Relaxed crystal structures

Ba8Bi5Te (I-4), relaxed in r2SCAN+rVV10:
{"group": "I-4", "cell": {"a": 10.57, "c": 10.569}, "sites": [["Ba", "8g", 0.0722, 0.1776, 0.3018], ["Ba", "8g", 0.0729, 0.3219, 0.9453], ["Bi", "2a", 0, 0, 0], ["Bi", "8g", 0.1264, 0.2497, 0.6234], ["Te", "2c", 0, 0.5, 0.25]]}
